Relaxed structures from a DFT study of these cases:
- the reaction C4H12NSi* + H2 → C4H13NSi + H* at a full inhibitor layer of bis(dimethylamino)dimethylsilane (bound by SiMe2(NMe2)2 → SiC4H12N* + C2H6N*; 1.1 per nm²) on bare TiN(100)
- H2 adsorbed on a full inhibitor layer of bis(dimethylamino)dimethylsilane (bound by SiMe2(NMe2)2 → SiC4H12N* + C2H6N*; 1.1 per nm²) on bare TiN(100)

They can include metastable forms and reference structures, such as a clean host or a free molecule. Learned potentials proposed many of the starting structures, and made any amorphous part.

A slab (C12H38N84Si2Ti80), relaxed in r2SCAN+rVV10 with the first 80 atoms held:
216
Lattice="13.3585 0 0 0 13.3585 0 0 0 25" pbc="T T F"
N 0 0 6
N 6.679 0 6
Ti 4.676 0.668 6
Ti 11.355 0.668 6
N 2.672 1.336 6
N 9.351 1.336 6
Ti 0.668 2.004 6
Ti 7.347 2.004 6
N 5.343 2.672 6
N 12.023 2.672 6
Ti 3.34 3.34 6
Ti 10.019 3.34 6
N 1.336 4.008 6
N 8.015 4.008 6
Ti 6.011 4.676 6
Ti 12.691 4.676 6
N 4.008 5.343 6
N 10.687 5.343 6
Ti 2.004 6.011 6
Ti 8.683 6.011 6
N 0 6.679 6
N 6.679 6.679 6
Ti 4.676 7.347 6
Ti 11.355 7.347 6
N 2.672 8.015 6
N 9.351 8.015 6
Ti 0.668 8.683 6
Ti 7.347 8.683 6
N 5.343 9.351 6
N 12.023 9.351 6
Ti 3.34 10.019 6
Ti 10.019 10.019 6
N 1.336 10.687 6
N 8.015 10.687 6
Ti 6.011 11.355 6
Ti 12.691 11.355 6
N 4.008 12.023 6
N 10.687 12.023 6
Ti 2.004 12.691 6
Ti 8.683 12.691 6
Ti 0 0 8.112
Ti 6.679 0 8.112
N 4.676 0.668 8.112
N 11.355 0.668 8.112
Ti 2.672 1.336 8.112
Ti 9.351 1.336 8.112
N 0.668 2.004 8.112
N 7.347 2.004 8.112
Ti 5.343 2.672 8.112
Ti 12.023 2.672 8.112
N 3.34 3.34 8.112
N 10.019 3.34 8.112
Ti 1.336 4.008 8.112
Ti 8.015 4.008 8.112
N 6.011 4.676 8.112
N 12.691 4.676 8.112
Ti 4.008 5.343 8.112
Ti 10.687 5.343 8.112
N 2.004 6.011 8.112
N 8.683 6.011 8.112
Ti 0 6.679 8.112
Ti 6.679 6.679 8.112
N 4.676 7.347 8.112
N 11.355 7.347 8.112
Ti 2.672 8.015 8.112
Ti 9.351 8.015 8.112
N 0.668 8.683 8.112
N 7.347 8.683 8.112
Ti 5.343 9.351 8.112
Ti 12.023 9.351 8.112
N 3.34 10.019 8.112
N 10.019 10.019 8.112
Ti 1.336 10.687 8.112
Ti 8.015 10.687 8.112
N 6.011 11.355 8.112
N 12.691 11.355 8.112
Ti 4.008 12.023 8.112
Ti 10.687 12.023 8.112
N 2.004 12.691 8.112
N 8.683 12.691 8.112
Ti 4.686 0.663 10.21
Ti 11.386 0.659 10.205
N 2.681 1.33 10.237
N 9.36 1.339 10.233
Ti 0.672 1.971 10.22
Ti 7.328 1.989 10.228
N 5.341 2.667 10.241
N 12.025 2.673 10.233
Ti 3.342 3.311 10.232
Ti 10.02 3.359 10.226
N 1.331 4.003 10.237
N 8.011 4.008 10.231
Ti 6.005 4.67 10.22
Ti 12.669 4.695 10.238
N 4.006 5.347 10.237
N 10.686 5.346 10.239
Ti 2.002 6.019 10.222
Ti 8.711 6.017 10.229
N 0 6.679 10.233
N 6.68 6.678 10.236
Ti 11.355 7.333 10.21
Ti 4.679 7.375 10.199
N 2.672 8.021 10.231
N 9.344 8.018 10.237
Ti 0.657 8.675 10.222
Ti 7.315 8.696 10.224
N 12.025 9.356 10.237
Ti 3.378 10.015 10.225
Ti 10.026 10.007 10.219
N 1.346 10.687 10.237
N 8.018 10.686 10.233
Ti 6.007 11.354 10.229
Ti 12.702 11.381 10.207
N 4.004 12.028 10.248
N 10.683 12.024 10.235
Ti 1.99 12.716 10.228
Ti 8.662 12.699 10.22
N 6.674 13.354 10.236
N 0.002 -0.001 10.252
N 5.344 9.356 10.256
Ti 9.368 1.366 12.215
Ti 12.047 2.659 12.219
Ti 5.361 2.762 12.243
Ti 1.341 4.018 12.214
Ti 8.009 4.008 12.214
Ti 3.98 5.349 12.223
Ti 0.099 6.658 12.238
Ti 6.667 6.656 12.221
Ti 2.684 8.038 12.224
Ti 9.27 8.055 12.222
Ti 12.047 9.436 12.217
Ti 1.33 10.687 12.215
Ti 8.018 10.683 12.22
Ti 3.984 11.939 12.24
Ti 10.664 12.031 12.22
N 11.345 0.67 12.347
Ti 2.575 1.373 12.272
N 0.651 2.017 12.344
Ti 10.638 5.232 12.316
N 4.67 7.325 12.32
N 6.015 11.362 12.344
N 2.017 12.678 12.35
Ti 6.812 13.336 12.301
N 7.348 2.011 12.365
N 3.335 3.344 12.393
N 10.017 3.321 12.401
N 6.005 4.682 12.398
N 12.697 4.681 12.38
N 2.014 6.02 12.396
N 8.676 6.02 12.367
N 0.666 8.692 12.381
N 7.35 8.678 12.386
N 3.335 10.025 12.362
N 10.022 10.019 12.383
N 12.681 11.343 12.359
N 8.711 12.691 12.381
Ti 5.361 9.333 12.517
Ti 13.342 13.324 12.484
N 4.676 0.671 12.736
N 11.361 7.375 12.698
Si 5.009 0.547 14.435
H 1.792 1.116 14.394
H 2.341 1.656 14.448
Si 11.365 7.099 14.402
N 5.213 9.161 14.522
N 0.024 13.317 14.503
N 6.717 0.01 14.627
H 3.116 9.149 14.647
N 10.681 5.462 14.671
H 0.493 6.503 14.683
H 7.559 1.944 14.823
H 12.782 1.935 14.781
H 5.511 2.997 14.837
H 6.256 11.302 14.827
H 0.914 11.436 14.777
H 12.528 4.454 14.866
H 8.673 6.115 14.857
H 4.104 11.595 14.851
H 8.704 0.6 14.975
H 9.29 8.412 14.978
H 7.264 9.135 14.95
H 7.981 11.721 14.952
H 8.927 4.382 15.095
H 3.885 7.59 15.062
C 3.99 8.694 15.127
C 7.687 0.939 15.217
H 11.089 3.464 15.156
C 13.086 7.132 15.158
H 0.114 8.155 15.157
C 6.96 12.039 15.206
H 2.901 12.838 15.243
H 11.581 0.749 15.33
C 12.667 0.952 15.255
C 4.912 2.209 15.314
C 11.535 4.452 15.309
C 9.349 5.378 15.284
H 6.446 7.596 15.276
C 10.32 8.335 15.341
C 6.329 8.703 15.309
H 10.754 9.336 15.265
H 12.599 11.523 15.347
C 0.181 12.101 15.255
C 3.963 12.6 15.277
H 3.892 2.588 15.38
H 13.027 6.791 16.196
H 3.937 8.95 16.198
H 7.6 0.963 16.312
H 13.051 1.045 16.285
H 5.303 2.108 16.331
H 6.892 12.068 16.303
H 0.543 12.294 16.278
H 4.262 12.508 16.327
H 11.619 4.62 16.392
H 9.401 5.518 16.372
H 10.265 8.066 16.401
H 6.214 8.967 16.374

A slab (C12H38N84Si2Ti80), relaxed in r2SCAN+rVV10 with the first 80 atoms held:
216
Lattice="13.3585 0 0 0 13.3585 0 0 0 25" pbc="T T F"
N 0 0 6
N 6.679 0 6
Ti 4.676 0.668 6
Ti 11.355 0.668 6
N 2.672 1.336 6
N 9.351 1.336 6
Ti 0.668 2.004 6
Ti 7.347 2.004 6
N 5.343 2.672 6
N 12.023 2.672 6
Ti 3.34 3.34 6
Ti 10.019 3.34 6
N 1.336 4.008 6
N 8.015 4.008 6
Ti 6.011 4.676 6
Ti 12.691 4.676 6
N 4.008 5.343 6
N 10.687 5.343 6
Ti 2.004 6.011 6
Ti 8.683 6.011 6
N 0 6.679 6
N 6.679 6.679 6
Ti 4.676 7.347 6
Ti 11.355 7.347 6
N 2.672 8.015 6
N 9.351 8.015 6
Ti 0.668 8.683 6
Ti 7.347 8.683 6
N 5.343 9.351 6
N 12.023 9.351 6
Ti 3.34 10.019 6
Ti 10.019 10.019 6
N 1.336 10.687 6
N 8.015 10.687 6
Ti 6.011 11.355 6
Ti 12.691 11.355 6
N 4.008 12.023 6
N 10.687 12.023 6
Ti 2.004 12.691 6
Ti 8.683 12.691 6
Ti 0 0 8.112
Ti 6.679 0 8.112
N 4.676 0.668 8.112
N 11.355 0.668 8.112
Ti 2.672 1.336 8.112
Ti 9.351 1.336 8.112
N 0.668 2.004 8.112
N 7.347 2.004 8.112
Ti 5.343 2.672 8.112
Ti 12.023 2.672 8.112
N 3.34 3.34 8.112
N 10.019 3.34 8.112
Ti 1.336 4.008 8.112
Ti 8.015 4.008 8.112
N 6.011 4.676 8.112
N 12.691 4.676 8.112
Ti 4.008 5.343 8.112
Ti 10.687 5.343 8.112
N 2.004 6.011 8.112
N 8.683 6.011 8.112
Ti 0 6.679 8.112
Ti 6.679 6.679 8.112
N 4.676 7.347 8.112
N 11.355 7.347 8.112
Ti 2.672 8.015 8.112
Ti 9.351 8.015 8.112
N 0.668 8.683 8.112
N 7.347 8.683 8.112
Ti 5.343 9.351 8.112
Ti 12.023 9.351 8.112
N 3.34 10.019 8.112
N 10.019 10.019 8.112
Ti 1.336 10.687 8.112
Ti 8.015 10.687 8.112
N 6.011 11.355 8.112
N 12.691 11.355 8.112
Ti 4.008 12.023 8.112
Ti 10.687 12.023 8.112
N 2.004 12.691 8.112
N 8.683 12.691 8.112
Ti 4.686 0.663 10.211
Ti 11.386 0.659 10.205
N 2.681 1.33 10.238
N 9.359 1.339 10.233
Ti 0.671 1.972 10.219
Ti 7.328 1.989 10.228
N 5.34 2.667 10.241
N 12.025 2.673 10.233
Ti 3.341 3.311 10.232
Ti 10.02 3.359 10.226
N 1.332 4.003 10.237
N 8.011 4.008 10.231
Ti 6.005 4.67 10.219
Ti 12.67 4.695 10.238
N 4.006 5.347 10.237
N 10.686 5.346 10.239
Ti 2.002 6.019 10.222
Ti 8.711 6.017 10.229
N 0 6.679 10.233
N 6.68 6.678 10.236
Ti 11.355 7.333 10.213
Ti 4.679 7.375 10.199
N 2.672 8.021 10.231
N 9.344 8.019 10.237
Ti 0.657 8.674 10.222
Ti 7.315 8.696 10.224
N 12.025 9.356 10.237
Ti 3.378 10.015 10.225
Ti 10.026 10.008 10.218
N 1.345 10.687 10.237
N 8.018 10.686 10.233
Ti 6.007 11.353 10.229
Ti 12.702 11.381 10.207
N 4.004 12.027 10.247
N 10.683 12.025 10.235
Ti 1.989 12.715 10.228
Ti 8.662 12.698 10.221
N 6.674 13.354 10.236
N 0.002 -0.001 10.251
N 5.345 9.356 10.256
Ti 9.367 1.366 12.215
Ti 12.047 2.659 12.219
Ti 5.361 2.761 12.242
Ti 1.341 4.018 12.213
Ti 8.009 4.008 12.214
Ti 3.98 5.348 12.222
Ti 0.099 6.658 12.238
Ti 6.667 6.656 12.221
Ti 2.684 8.038 12.224
Ti 9.271 8.056 12.222
Ti 12.047 9.437 12.217
Ti 1.33 10.688 12.215
Ti 8.018 10.683 12.22
Ti 3.985 11.939 12.239
Ti 10.663 12.031 12.22
N 11.345 0.671 12.347
Ti 2.575 1.373 12.272
N 0.651 2.017 12.344
Ti 10.637 5.233 12.316
N 4.67 7.325 12.32
N 6.015 11.362 12.343
N 2.016 12.678 12.35
Ti 6.812 13.336 12.302
N 7.348 2.011 12.365
N 3.335 3.344 12.393
N 10.017 3.321 12.401
N 6.005 4.682 12.398
N 12.697 4.681 12.381
N 2.014 6.02 12.396
N 8.676 6.02 12.366
N 0.667 8.692 12.381
N 7.35 8.678 12.386
N 3.335 10.025 12.362
N 10.022 10.019 12.383
N 12.681 11.344 12.359
N 8.711 12.691 12.381
Ti 5.361 9.334 12.517
Ti 13.342 13.324 12.484
N 4.677 0.67 12.737
N 11.361 7.375 12.696
Si 5.009 0.548 14.437
H 1.792 1.111 14.393
H 2.344 1.647 14.45
Si 11.368 7.1 14.4
N 5.212 9.163 14.522
N 0.022 13.32 14.502
N 6.718 0.01 14.628
N 10.68 5.465 14.672
H 0.498 6.506 14.677
H 3.116 9.171 14.651
H 7.561 1.944 14.823
H 12.79 1.941 14.777
H 5.516 2.995 14.833
H 6.26 11.301 14.825
H 0.91 11.439 14.78
H 12.525 4.454 14.868
H 8.674 6.124 14.856
H 4.115 11.594 14.856
H 8.704 0.599 14.976
H 9.299 8.422 14.981
H 7.263 9.126 14.951
H 7.983 11.723 14.956
H 8.923 4.391 15.098
H 3.871 7.604 15.063
C 3.986 8.708 15.129
C 7.688 0.939 15.218
H 11.084 3.467 15.157
C 13.091 7.132 15.154
H 0.116 8.155 15.158
C 6.961 12.039 15.208
H 2.902 12.83 15.238
H 11.583 0.762 15.328
C 12.67 0.96 15.253
C 4.913 2.211 15.311
C 11.531 4.454 15.311
C 9.348 5.386 15.285
H 6.439 7.589 15.269
C 10.329 8.341 15.342
C 6.326 8.697 15.308
H 10.768 9.34 15.264
H 12.595 11.528 15.348
C 0.178 12.105 15.256
C 3.966 12.599 15.279
H 3.894 2.594 15.371
H 13.032 6.786 16.191
H 3.938 8.961 16.2
H 7.601 0.964 16.313
H 13.055 1.053 16.282
H 5.3 2.114 16.331
H 6.889 12.067 16.304
H 0.539 12.3 16.279
H 4.26 12.513 16.33
H 11.616 4.622 16.393
H 9.401 5.53 16.373
H 10.277 8.072 16.402
H 6.213 8.956 16.373

A slab (C8H25N83SiTi80), relaxed in r2SCAN+rVV10 with the first 80 atoms held:
197
Lattice="13.3585 0 0 0 13.3585 0 0 0 25" pbc="T T F"
N 0 0 6
N 6.679 0 6
Ti 4.676 0.668 6
Ti 11.355 0.668 6
N 2.672 1.336 6
N 9.351 1.336 6
Ti 0.668 2.004 6
Ti 7.347 2.004 6
N 5.343 2.672 6
N 12.023 2.672 6
Ti 3.34 3.34 6
Ti 10.019 3.34 6
N 1.336 4.008 6
N 8.015 4.008 6
Ti 6.011 4.676 6
Ti 12.691 4.676 6
N 4.008 5.343 6
N 10.687 5.343 6
Ti 2.004 6.011 6
Ti 8.683 6.011 6
N 0 6.679 6
N 6.679 6.679 6
Ti 4.676 7.347 6
Ti 11.355 7.347 6
N 2.672 8.015 6
N 9.351 8.015 6
Ti 0.668 8.683 6
Ti 7.347 8.683 6
N 5.343 9.351 6
N 12.023 9.351 6
Ti 3.34 10.019 6
Ti 10.019 10.019 6
N 1.336 10.687 6
N 8.015 10.687 6
Ti 6.011 11.355 6
Ti 12.691 11.355 6
N 4.008 12.023 6
N 10.687 12.023 6
Ti 2.004 12.691 6
Ti 8.683 12.691 6
Ti 0 0 8.112
Ti 6.679 0 8.112
N 4.676 0.668 8.112
N 11.355 0.668 8.112
Ti 2.672 1.336 8.112
Ti 9.351 1.336 8.112
N 0.668 2.004 8.112
N 7.347 2.004 8.112
Ti 5.343 2.672 8.112
Ti 12.023 2.672 8.112
N 3.34 3.34 8.112
N 10.019 3.34 8.112
Ti 1.336 4.008 8.112
Ti 8.015 4.008 8.112
N 6.011 4.676 8.112
N 12.691 4.676 8.112
Ti 4.008 5.343 8.112
Ti 10.687 5.343 8.112
N 2.004 6.011 8.112
N 8.683 6.011 8.112
Ti 0 6.679 8.112
Ti 6.679 6.679 8.112
N 4.676 7.347 8.112
N 11.355 7.347 8.112
Ti 2.672 8.015 8.112
Ti 9.351 8.015 8.112
N 0.668 8.683 8.112
N 7.347 8.683 8.112
Ti 5.343 9.351 8.112
Ti 12.023 9.351 8.112
N 3.34 10.019 8.112
N 10.019 10.019 8.112
Ti 1.336 10.687 8.112
Ti 8.015 10.687 8.112
N 6.011 11.355 8.112
N 12.691 11.355 8.112
Ti 4.008 12.023 8.112
Ti 10.687 12.023 8.112
N 2.004 12.691 8.112
N 8.683 12.691 8.112
Ti 4.678 0.666 10.148
Ti 11.387 0.659 10.21
N 2.678 1.331 10.241
N 9.358 1.336 10.24
Ti 0.665 1.972 10.218
Ti 7.336 2.006 10.22
N 5.339 2.664 10.239
N 12.025 2.672 10.237
Ti 3.343 3.326 10.221
Ti 10.021 3.353 10.229
N 1.332 4.001 10.239
N 8.013 4.01 10.234
Ti 6.005 4.668 10.22
Ti 12.671 4.693 10.239
N 10.688 5.342 10.241
N 4.008 5.351 10.238
Ti 2.003 6.016 10.222
Ti 8.711 6.013 10.237
N 0.001 6.679 10.236
N 6.682 6.676 10.237
Ti 11.354 7.332 10.217
Ti 4.685 7.379 10.207
N 2.673 8.021 10.236
N 9.344 8.016 10.237
Ti 0.657 8.677 10.221
Ti 7.321 8.692 10.213
N 12.025 9.358 10.24
Ti 3.378 10.018 10.222
Ti 10.024 10.007 10.225
N 1.344 10.684 10.239
N 8.018 10.687 10.236
Ti 6.002 11.331 10.215
Ti 12.699 11.386 10.209
N 4.004 12.03 10.243
N 10.682 12.025 10.239
Ti 1.979 12.703 10.216
Ti 8.672 12.696 10.221
N 6.67 13.355 10.242
N 0.001 0 10.255
N 5.345 9.353 10.257
Ti 2.593 1.361 12.231
Ti 9.352 1.356 12.226
Ti 5.366 2.749 12.231
Ti 12.05 2.651 12.226
Ti 1.345 4.011 12.219
Ti 8.003 4.002 12.223
Ti 3.982 5.345 12.226
Ti 0.099 6.657 12.237
Ti 6.663 6.656 12.222
Ti 2.688 8.041 12.225
Ti 9.273 8.059 12.226
Ti 12.049 9.434 12.219
Ti 1.331 10.686 12.22
Ti 8.015 10.694 12.226
Ti 3.989 11.943 12.224
Ti 10.663 12.035 12.228
Ti 6.761 13.342 12.227
Ti 10.641 5.226 12.318
N 4.673 7.333 12.342
N 2.025 12.681 12.349
N 11.344 0.669 12.35
N 0.669 2.012 12.367
N 7.338 2.001 12.398
N 3.34 3.333 12.397
N 10.017 3.316 12.401
N 6.005 4.681 12.397
N 12.699 4.677 12.38
N 2.013 6.018 12.4
N 8.676 6.018 12.37
N 0.668 8.689 12.382
N 7.355 8.675 12.366
N 3.333 10.023 12.361
N 10.021 10.022 12.383
N 12.683 11.342 12.36
N 6.012 11.376 12.358
N 8.685 12.696 12.396
Ti 5.38 9.347 12.538
Ti 13.357 13.332 12.531
N 4.676 0.666 12.679
N 11.362 7.372 12.693
H 4.677 0.671 13.71
Si 11.272 7.124 14.401
N 5.355 9.332 14.508
N 0.026 13.293 14.504
N 10.681 5.451 14.668
H 6.476 7.579 14.743
H 1.129 11.529 14.738
H 12.771 1.902 14.794
H 0.39 6.691 14.823
H 9.059 8.323 14.829
H 4.499 11.227 14.769
H 12.585 4.55 14.867
H 8.638 5.978 14.853
H 9.001 4.263 15.095
H 11.204 3.483 15.16
C 12.937 7.295 15.25
C 10.075 8.297 15.247
H 13.27 8.335 15.218
H 10.455 9.321 15.2
C 12.716 0.929 15.296
C 11.593 4.496 15.309
C 9.357 5.284 15.281
C 5.735 8.183 15.283
C 4.601 10.27 15.296
C 0.355 12.113 15.253
H 12.849 11.439 15.409
H 11.645 0.709 15.469
H 4.883 7.519 15.519
H 3.578 9.918 15.525
H 6.193 8.474 16.243
H 0.758 12.361 16.248
H 13.187 1.05 16.284
H 12.851 6.994 16.299
H 9.966 8.018 16.3
H 5.095 10.483 16.257
H 11.665 4.672 16.391
H 9.4 5.429 16.369

A molecule (C4H13NSi), relaxed in r2SCAN+rVV10:
19
C4H13NSi
Si -0.636 0.594 -0.023
C -1.095 0.819 1.771
H -2.068 1.311 1.84
H -1.167 -0.142 2.283
H -0.381 1.442 2.312
C -2.008 -0.254 -0.959
H -2.142 -1.282 -0.616
H -1.833 -0.274 -2.035
H -2.947 0.28 -0.796
C 1.23 -0.889 -1.41
N 0.802 -0.361 -0.128
C 1.933 -0.071 0.733
H 1.818 -1.802 -1.264
H 0.37 -1.145 -2.028
H 1.857 -0.18 -1.973
H 2.531 -0.976 0.887
H 1.595 0.272 1.711
H 2.601 0.698 0.313
H -0.459 1.96 -0.62
